Relaxed point defects in HgIn2S4 (Fd-3m)

Each is one defect in a periodic cell, named by the atoms that it adds and removes. Nearby atoms may have rearranged, and its site needn't be the most stable one. Unless it was free, the lattice is the bulk crystal's, which may come from another functional.

One S vacancy (Hg8In16S31, charge +2), relaxed in r2SCAN+rVV10:
55
Lattice="0 0 10.8934 0 -10.8934 0 10.8934 0 0" pbc="T T T"
S 8.08 -10.788 0.104
S 0.107 -2.811 0.099
S 5.548 -8.279 0.171
S 2.615 -5.345 0.178
Hg 0.943 -9.969 0.923
Hg 6.814 -4.113 1.308
S 5.549 -10.72 2.615
S 8.25 -8.285 2.608
S 0.183 -5.352 2.611
S 2.613 -2.644 2.613
In 10.851 -2.731 2.714
In 8.16 -0.044 2.713
In 5.777 -8.141 2.75
S 5.273 -5.617 2.797
In 2.757 -5.111 2.753
S 8.238 -2.651 2.824
S 10.758 -0.126 2.856
Hg 9.59 -6.711 4.179
Hg 4.157 -1.281 4.188
S 5.274 -8.095 5.273
S 2.803 -5.62 5.271
S 10.785 -2.613 5.326
S 8.284 -0.113 5.319
In 5.429 -5.465 5.427
In 8.169 -2.728 5.438
S 2.614 -10.714 5.545
S 0.182 -8.281 5.539
S 8.033 -5.343 5.548
S 5.551 -2.862 5.54
In 10.89 -0.008 5.499
In 2.757 -8.138 5.779
Hg 6.815 -9.585 6.782
Hg 1.336 -4.114 6.776
S 5.552 -5.353 8.03
S 8.052 -2.85 8.04
S 0.108 -10.792 8.08
S 2.615 -8.279 8.247
In 10.854 -8.177 8.161
S 8.24 -8.067 8.241
In 8.17 -5.453 8.163
S 2.825 -2.655 8.237
In 5.443 -2.729 8.165
In 2.72 -0.044 8.158
S 10.785 -5.564 8.278
S 5.328 -0.108 8.278
Hg 9.472 -1.386 9.503
Hg 4.159 -6.703 9.613
In 8.159 -8.179 10.849
S 10.757 -8.036 10.767
S 8.285 -5.573 10.778
In 2.718 -2.733 10.846
S 5.327 -2.615 10.786
S 2.866 -0.137 10.754
In 10.889 -5.392 10.883
In 5.498 -0.008 10.886

One In vacancy (Hg8In15S32, charge -3), relaxed in r2SCAN+rVV10:
55
Lattice="0 0 10.8934 0 -10.8934 0 10.8934 0 0" pbc="T T T"
In 8.163 -8.161 -0.001
S 8.068 -10.789 0.101
S 0.099 -2.823 0.082
S 5.557 -8.281 0.163
S 2.602 -5.338 0.159
Hg 6.642 -4.281 1.263
Hg 1.471 -9.474 1.417
S 5.557 -10.73 2.608
S 8.149 -8.26 2.631
S 0.157 -5.334 2.608
S 2.626 -2.732 2.622
In 8.162 -10.892 2.728
In 10.891 -2.717 2.713
S 8.264 -2.626 2.734
In 5.538 -8.051 2.841
In 2.818 -5.342 2.82
S 10.793 -0.085 2.82
S 2.866 -8.011 2.877
S 5.368 -5.492 2.938
Hg 9.596 -6.618 4.274
Hg 4.256 -1.263 4.279
In 8.078 -2.825 5.346
S 10.737 -2.611 5.331
S 8.291 -0.163 5.335
S 5.366 -7.952 5.399
S 2.964 -5.52 5.368
In 0 0 5.443
In 2.814 -8.069 5.542
S 7.931 -5.373 5.518
S 5.526 -2.941 5.489
S 2.602 -10.73 5.55
S 0.156 -8.283 5.556
Hg 6.642 -9.627 6.605
Hg 1.301 -4.278 6.616
S 5.525 -5.4 7.946
S 8.027 -2.88 8.012
In 5.353 -2.842 8.046
S 0.101 -10.807 8.068
In 8.077 -5.547 8.066
S 2.628 -8.269 8.155
In 0.002 -8.177 8.177
In 2.731 -0.001 8.158
S 8.267 -8.158 8.265
S 10.736 -5.558 8.281
S 2.743 -2.635 8.256
S 5.337 -0.164 8.277
Hg 9.425 -1.418 9.469
Hg 4.263 -6.606 9.632
S 8.29 -5.554 10.728
S 5.335 -2.613 10.725
S 10.793 -8.071 10.807
S 2.825 -0.104 10.785
In -0.001 -5.446 10.892
In 2.728 -2.731 10.887
In 5.447 -0.002 10.888

One interstitial S atom (Hg8In16S33, charge -2), loosely relaxed in r2SCAN+rVV10:
57
Lattice="0 0 10.8934 0 -10.8934 0 10.8934 0 0" pbc="T T T"
In 8.165 -8.218 0.001
In 10.858 -5.561 0.019
S 8.1 -10.852 0.066
S 5.561 -8.35 0.068
S 0.169 -2.921 0.069
Hg 1.451 -9.5 1.394
Hg 6.817 -3.955 1.355
S 2.765 -2.752 2.395
S 5.622 -10.839 2.542
S 8.093 -8.346 2.604
S 0.226 -5.391 2.589
In 2.887 -5.402 2.561
In 0.154 -2.738 2.637
In 5.467 -8.253 2.689
S 5.488 -5.65 2.682
In 8.243 -0.053 2.693
S 8.406 -2.651 2.752
S 10.856 -0.129 2.769
S 2.868 -7.996 2.879
Hg 9.644 -6.865 4.022
Hg 4.12 -1.351 4.058
S 3.163 -4.667 5.013
S 10.89 -2.667 5.214
S 5.273 -8.009 5.293
In 5.608 -5.427 5.286
S 8.287 -0.131 5.305
S 5.766 -2.768 5.402
In 8.325 -2.76 5.365
In 0.01 -0.101 5.387
S 2.652 -10.82 5.511
S 0.02 -8.453 5.547
In 2.655 -8.196 5.492
S 8.175 -5.403 5.517
S 1.969 -5.845 6.127
Hg 6.765 -9.497 6.721
Hg 0.451 -3.31 7.723
S 5.579 -5.398 7.943
S 0.14 -10.884 8.032
S 8.094 -2.926 7.997
In 5.53 -2.748 8.012
S 2.626 -8.444 8.127
In 10.873 -8.32 8.193
In 8.152 -5.565 8.203
S 2.954 -2.663 8.166
In 2.786 -0.094 8.15
S 5.403 -0.138 8.202
S 8.245 -8.168 8.279
S 10.702 -5.743 8.36
Hg 4.139 -6.867 9.424
Hg 9.529 -1.449 9.526
In 2.8 -2.756 10.73
S 5.416 -2.657 10.652
S 10.781 -8.165 10.818
S 8.231 -5.615 10.831
S 2.863 -0.126 10.767
In 5.477 -0.061 10.815
S 2.652 -5.394 10.885

One interstitial Hg atom (Hg9In16S32, charge +2), loosely relaxed in r2SCAN+rVV10:
57
Lattice="0 0 10.8934 0 -10.8934 0 10.8934 0 0" pbc="T T T"
S 8.032 -10.802 0.112
S 5.559 -8.215 0.086
S 2.599 -5.319 0.102
S 0.088 -2.825 0.128
Hg 1.35 -9.552 1.342
Hg 7.571 -4.41 1.911
S 5.544 -10.766 2.59
S 8.048 -8.197 2.581
S 0.042 -5.3 2.584
S 2.635 -2.823 2.597
In 8.156 -10.746 2.738
In 5.43 -8.164 2.727
S 5.341 -5.532 2.739
In 2.632 -5.419 2.739
S 2.821 -8.012 2.762
In 0.052 -2.659 2.763
S 10.764 -0.053 2.831
S 8.335 -2.471 2.977
Hg 9.557 -6.8 4.129
Hg 4.088 -1.346 4.112
In 2.713 -8.176 5.331
S 5.323 -8.019 5.327
S 2.824 -5.549 5.314
S 8.264 -0.06 5.341
In 10.881 -10.882 5.444
In 5.408 -5.424 5.445
S 10.796 -2.594 5.373
S 2.603 -10.778 5.517
S 0.107 -8.275 5.528
S 8.016 -5.307 5.486
S 5.556 -2.837 5.559
In 8.19 -2.664 5.557
Hg 6.774 -9.542 6.791
Hg 1.358 -4.098 6.786
S 2.534 -8.358 7.938
In 8.153 -5.456 8.044
S 0.078 -10.789 8.051
In 10.826 -8.177 8.137
S 5.515 -5.373 8.116
S 8.035 -2.853 8.111
In 2.688 -0.064 8.124
In 5.409 -2.707 8.168
S 8.233 -8.042 8.266
S 10.75 -5.552 8.258
S 2.801 -2.639 8.277
S 5.31 -0.094 8.29
Hg 9.534 -1.347 9.539
Hg 3.729 -7.095 9.551
S 10.81 -8.036 10.758
S 8.248 -5.614 10.759
S 5.319 -2.655 10.799
S 2.836 -0.062 10.756
In 5.43 -10.842 10.883
In 8.229 -8.239 10.863
In 10.89 -5.426 10.853
Hg 5.48 -5.202 10.872
In 2.695 -2.642 10.881

One interstitial In atom (Hg8In17S32, charge +3), loosely relaxed in r2SCAN+rVV10:
57
Lattice="0 0 10.8934 0 -10.8934 0 10.8934 0 0" pbc="T T T"
In 5.428 -10.85 0.005
In 2.695 -2.61 -0.001
S 8.028 -10.827 0.122
S 5.556 -8.18 0.088
S 2.712 -5.332 0.074
S 0.084 -2.848 0.134
Hg 1.355 -9.569 1.368
Hg 7.893 -4.289 1.776
S 5.536 -10.737 2.594
S 8.042 -8.181 2.564
S 5.367 -5.489 2.583
S 0.057 -5.296 2.551
S 2.633 -2.816 2.589
In 5.429 -8.127 2.732
S 2.824 -7.995 2.743
In 2.681 -5.4 2.727
In 8.146 -10.714 2.756
In 0.052 -2.646 2.787
S 10.75 -0.047 2.828
S 8.298 -2.423 3.052
Hg 9.566 -6.786 4.11
Hg 4.103 -1.347 4.096
In 2.696 -8.174 5.29
S 5.316 -7.979 5.325
S 2.829 -5.537 5.305
In 10.88 -10.889 5.442
S 10.788 -2.604 5.389
S 8.257 -0.054 5.357
S 2.601 -10.779 5.495
S 0.092 -8.274 5.509
In 5.39 -5.407 5.465
S 7.987 -5.309 5.475
S 5.537 -2.849 5.59
In 8.18 -2.659 5.613
Hg 6.752 -9.542 6.788
Hg 1.37 -4.093 6.795
S 2.486 -8.376 7.888
S 0.062 -10.793 8.047
In 8.137 -5.46 8.014
In 10.794 -8.182 8.114
S 8.023 -2.869 8.144
In 2.675 -0.068 8.1
S 5.489 -5.373 8.246
In 5.402 -2.703 8.198
S 8.211 -8.035 8.286
S 10.736 -5.549 8.262
S 2.799 -2.632 8.301
S 5.301 -0.085 8.31
Hg 9.554 -1.354 9.53
Hg 3.617 -7.329 9.643
S 8.111 -5.652 10.742
S 2.84 -0.042 10.749
S 10.827 -8.02 10.752
In 0.048 -5.432 10.825
S 5.338 -2.72 10.831
In 8.272 -8.296 10.87
In 5.464 -5.254 10.891

One interstitial In atom (Hg8In17S32, charge +1), loosely relaxed in r2SCAN+rVV10:
57
Lattice="0 0 10.8934 0 -10.8934 0 10.8934 0 0" pbc="T T T"
S 5.515 -8.366 0.04
S 2.601 -5.371 0.072
S 0.041 -2.902 0.114
S 8.008 -0.014 0.106
Hg 7.916 -4.159 1.287
Hg 1.345 -9.524 1.358
S 0.041 -5.329 2.543
In 5.403 -2.906 2.54
S 5.523 -10.785 2.586
In 5.369 -8.183 2.649
S 8.017 -8.217 2.561
S 2.613 -2.811 2.631
In 8.166 -10.746 2.715
In 2.663 -5.472 2.688
S 2.763 -8.068 2.826
S 5.313 -5.577 2.759
In 0.044 -2.687 2.757
S 10.74 -0.082 2.824
S 8.26 -2.52 2.921
Hg 9.585 -6.834 4.047
Hg 4.152 -1 4.449
S 5.275 -8.122 5.283
S 2.764 -5.545 5.299
S 8.167 -0.123 5.32
In 5.378 -5.538 5.373
S 8.008 -5.338 5.43
S 10.743 -2.617 5.361
In 10.743 0 5.441
S 0.047 -8.296 5.547
In 2.659 -8.125 5.453
S 2.452 -10.721 5.616
S 5.527 -2.858 5.557
In 8.17 -2.727 5.589
Hg 6.712 -9.501 6.838
Hg 1.346 -4.085 6.814
S 0.046 -10.792 8.04
In 8.135 -5.502 7.975
S 5.518 -5.403 7.969
S 2.574 -8.276 8.061
S 8.017 -2.882 8.116
In 2.658 -10.885 8.211
In 10.874 -8.185 8.155
S 8.253 -8.102 8.235
S 10.74 -5.585 8.205
In 5.369 -2.795 8.158
S 5.274 -0.159 8.215
S 2.762 -2.618 8.269
Hg 4.103 -6.827 9.507
Hg 9.585 -1.397 9.504
S 8.238 -5.768 10.569
In 8.131 -8.362 10.834
S 10.737 -8.134 10.754
In 0.023 -5.541 10.797
S 5.314 -2.682 10.763
S 2.765 -0.143 10.792
In 5.378 -0.069 10.798
In 2.664 -2.755 10.866

S in place of one Hg atom (Hg7In16S33, charge +2), loosely relaxed in r2SCAN+rVV10:
56
Lattice="0 0 10.8934 0 -10.8934 0 10.8934 0 0" pbc="T T T"
In 8.197 -8.15 0.001
S 8.204 -10.784 0.105
S 5.587 -8.319 0.096
S 2.615 -5.469 0.106
S 0.148 -2.842 0.102
S 2.489 -10.583 0.324
Hg 6.809 -4.093 1.395
S 1.396 -9.46 1.452
S 5.585 -10.794 2.569
S 8.119 -8.282 2.606
S 0.112 -5.372 2.604
S 2.625 -2.83 2.571
In 8.195 -10.883 2.736
In 5.533 -8.182 2.707
In 2.705 -5.429 2.725
In 0.001 -2.775 2.725
S 2.849 -8.138 2.764
S 5.302 -5.582 2.818
S 8.284 -2.599 2.827
S 10.835 -0.144 2.822
Hg 4.141 -1.395 4.037
Hg 9.493 -6.755 4.137
S 5.3 -8.072 5.309
S 2.81 -5.565 5.327
S 10.781 -2.602 5.332
S 8.265 -0.098 5.349
S 2.618 -10.788 5.422
In 5.425 -5.445 5.443
In 8.154 -2.713 5.45
In 10.873 -10.891 5.454
S 0.111 -8.287 5.521
In 2.704 -8.167 5.47
S 8.033 -5.322 5.565
S 5.536 -2.83 5.569
Hg 6.811 -9.492 6.791
Hg 1.32 -4.101 6.79
In 2.728 -0.007 7.936
S 0.15 -10.79 8.057
S 2.625 -8.321 8.068
In 0 -8.166 8.118
S 5.534 -5.32 8.059
S 8.036 -2.82 8.066
In 8.152 -5.436 8.175
In 5.42 -2.703 8.187
S 8.28 -8.059 8.284
S 10.778 -5.556 8.283
S 2.79 -2.549 8.341
S 5.269 -0.071 8.343
Hg 4.141 -6.85 9.496
Hg 9.574 -1.412 9.482
S 10.826 -8.068 10.737
S 8.258 -5.537 10.788
S 5.267 -2.544 10.819
In 10.869 -5.446 10.889
In 2.727 -2.955 10.884
In 5.692 -0.006 10.882

S in place of one In atom (Hg8In15S33, charge +1), relaxed in r2SCAN+rVV10:
56
Lattice="0 0 10.8934 0 -10.8934 0 10.8934 0 0" pbc="T T T"
In 8.172 -8.167 0.004
S 8.051 -10.786 0.097
S 5.555 -8.257 0.119
S 2.633 -5.33 0.114
S 0.1 -2.837 0.089
Hg 6.832 -4.091 1.349
Hg 1.394 -9.527 1.362
S 5.553 -10.768 2.635
S 8.067 -8.275 2.613
S 0.124 -5.342 2.633
S 2.616 -2.831 2.603
In 8.172 -10.886 2.712
In 5.471 -8.143 2.749
In 2.745 -5.424 2.73
In 0 -2.72 2.711
S 8.275 -2.605 2.825
S 10.79 -0.097 2.836
S 2.861 -8.026 2.863
S 5.378 -5.496 2.975
Hg 9.509 -6.786 4.102
Hg 4.059 -1.348 4.085
S 10.77 -2.639 5.332
S 8.254 -0.128 5.327
In 10.89 -10.892 5.442
S 5.381 -7.91 5.402
S 2.986 -5.508 5.383
S 5.41 -5.457 5.45
In 8.144 -2.755 5.415
In 2.74 -8.155 5.464
S 7.919 -5.381 5.509
S 5.497 -2.98 5.493
S 2.633 -10.77 5.555
S 0.122 -8.254 5.55
Hg 6.845 -9.555 6.818
Hg 1.372 -4.08 6.804
S 5.497 -5.404 7.906
S 0.098 -10.799 8.049
S 8.027 -2.865 8.02
S 2.615 -8.287 8.057
In 8.153 -5.469 8.128
In 5.421 -2.754 8.137
In 0 -8.179 8.175
S 10.774 -5.554 8.249
In 2.717 -0.001 8.17
S 8.276 -8.058 8.283
S 2.827 -2.611 8.278
S 5.336 -0.123 8.252
Hg 9.487 -1.367 9.523
Hg 4.056 -6.813 9.55
S 10.791 -8.049 10.796
S 8.254 -5.555 10.757
S 5.337 -2.641 10.765
S 2.841 -0.099 10.786
In 10.889 -5.441 10.887
In 2.719 -2.714 10.888
In 5.448 -0.003 10.889

Hg in place of one In atom (Hg9In15S32, charge -1), relaxed in r2SCAN+rVV10:
56
Lattice="0 0 10.8934 0 -10.8934 0 10.8934 0 0" pbc="T T T"
S 8.064 -10.777 0.107
S 5.557 -8.294 0.1
S 2.595 -5.331 0.107
S 0.108 -2.824 0.098
Hg 1.382 -9.544 1.344
Hg 6.789 -4.14 1.335
S 5.556 -10.788 2.599
S 8.085 -8.273 2.614
S 0.106 -5.336 2.595
S 2.621 -2.807 2.614
In 8.165 -10.89 2.72
In 5.452 -8.164 2.724
In 2.726 -5.434 2.723
In 10.892 -2.721 2.717
S 2.816 -8.064 2.82
S 5.308 -5.576 2.754
S 8.268 -2.617 2.802
S 10.781 -0.102 2.82
Hg 9.53 -6.762 4.126
Hg 4.099 -1.333 4.133
S 5.309 -8.147 5.313
S 2.753 -5.583 5.308
S 10.779 -2.602 5.333
S 8.288 -0.113 5.326
In 8.159 -2.731 5.425
In 10.886 -0.001 5.442
In 2.725 -8.168 5.45
Hg 5.43 -5.455 5.462
S 2.59 -10.785 5.556
S 0.106 -8.294 5.551
S 8.123 -5.314 5.575
S 5.578 -2.755 5.572
Hg 6.796 -9.559 6.761
Hg 1.362 -4.118 6.764
S 0.108 -10.79 8.062
S 2.623 -8.274 8.078
S 5.581 -5.316 8.146
S 8.078 -2.826 8.058
In 0.002 -8.17 8.167
In 8.167 -5.456 8.156
In 5.444 -2.726 8.162
In 2.724 0.001 8.163
S 8.27 -8.082 8.271
S 10.783 -5.554 8.286
S 2.809 -2.618 8.272
S 5.335 -0.104 8.291
Hg 9.506 -1.349 9.539
Hg 4.098 -6.762 9.565
S 10.783 -8.066 10.786
S 8.294 -5.557 10.775
S 5.335 -2.602 10.786
S 2.827 -0.112 10.776
In 8.167 -8.164 10.889
In 10.889 -5.444 10.888
In 2.725 -2.724 10.89
In 5.446 -0.002 10.892

In in place of one Hg atom (Hg7In17S32, charge +1), relaxed in r2SCAN+rVV10:
56
Lattice="0 0 10.8934 0 -10.8934 0 10.8934 0 0" pbc="T T T"
In 5.464 -10.887 0.005
In 0.015 -5.428 0
In 2.719 -2.735 0.005
S 8.07 -10.781 0.107
S 5.545 -8.278 0.104
S 2.618 -5.343 0.109
S 0.11 -2.822 0.104
Hg 6.828 -4.103 1.343
In 1.361 -9.529 1.362
S 5.547 -10.788 2.614
S 8.083 -8.278 2.609
S 0.115 -5.36 2.609
S 2.617 -2.819 2.613
In 8.153 -10.886 2.713
In 5.475 -8.177 2.717
In 2.725 -5.422 2.714
In 0.002 -2.754 2.716
S 2.794 -8.101 2.79
S 5.327 -5.567 2.821
S 8.288 -2.597 2.821
S 10.827 -0.07 2.79
Hg 9.499 -6.773 4.115
Hg 4.086 -1.36 4.115
S 5.325 -8.07 5.324
S 2.824 -5.572 5.317
S 10.795 -2.599 5.324
S 8.3 -0.098 5.316
In 5.444 -5.451 5.441
In 8.174 -2.714 5.441
In 0.012 -10.891 5.467
S 2.616 -10.78 5.546
S 0.112 -8.281 5.533
In 2.72 -8.174 5.467
S 8.055 -5.328 5.562
S 5.56 -2.836 5.553
Hg 6.824 -9.551 6.788
Hg 1.379 -4.1 6.789
S 0.109 -10.787 8.071
S 2.616 -8.276 8.071
In 0.001 -8.175 8.14
S 5.562 -5.339 8.056
S 8.064 -2.834 8.056
In 2.717 -10.885 8.152
In 8.176 -5.447 8.177
In 5.441 -2.719 8.174
S 8.287 -8.069 8.291
S 10.797 -5.566 8.292
S 2.818 -2.596 8.293
S 5.323 -0.094 8.293
Hg 4.085 -6.778 9.53
Hg 9.502 -1.362 9.535
S 10.825 -8.102 10.823
S 8.302 -5.572 10.792
S 5.324 -2.598 10.798
S 2.792 -0.066 10.824
In 8.148 -8.175 10.892
